Relaxed crystal structures

TiMnSi (Pnma), no spin, relaxed in r2SCAN:
{"group": "Pnma", "cell": {"a": 6.004, "b": 3.668, "c": 7.177}, "sites": [["Ti", "4c", 0.04, 0.25, 0.1673], ["Mn", "4c", 0.1241, 0.25, 0.5389], ["Si", "4c", 0.2568, 0.25, 0.8502]]}

TiFeGa (Pnma), relaxed in r2SCAN:
{"group": "Pnma", "cell": {"a": 6.797, "b": 3.223, "c": 7.883}, "sites": [["Ti", "4c", 0.0539, 0.25, 0.176], ["Fe", "4c", 0.117, 0.25, 0.5754], ["Ga", "4c", 0.2434, 0.25, 0.8775]]}

TiCrAs (Pnma), relaxed in r2SCAN:
{"group": "Pnma", "cell": {"a": 6.323, "b": 3.71, "c": 7.647}, "sites": [["Ti", "4c", 0.0375, 0.25, 0.1742], ["Cr", "4c", 0.1346, 0.25, 0.5548], ["As", "4c", 0.251, 0.25, 0.8628]]}

TiFeSi (Pnma), relaxed in PBEsol:
{"group": "Pnma", "cell": {"a": 5.962, "b": 3.862, "c": 6.643}, "sites": [["Ti", "4c", -0.0046, 0.25, 0.2045], ["Fe", "4c", 0.1569, 0.25, 0.5575], ["Si", "4c", 0.2786, 0.25, 0.8896]]}

TiFeAl (Pnma), relaxed in r2SCAN:
{"group": "Pnma", "cell": {"a": 7.037, "b": 3.106, "c": 8.01}, "sites": [["Ti", "4c", 0.0512, 0.25, 0.1648], ["Fe", "4c", 0.1125, 0.25, 0.5786], ["Al", "4c", 0.2521, 0.25, 0.8744]]}
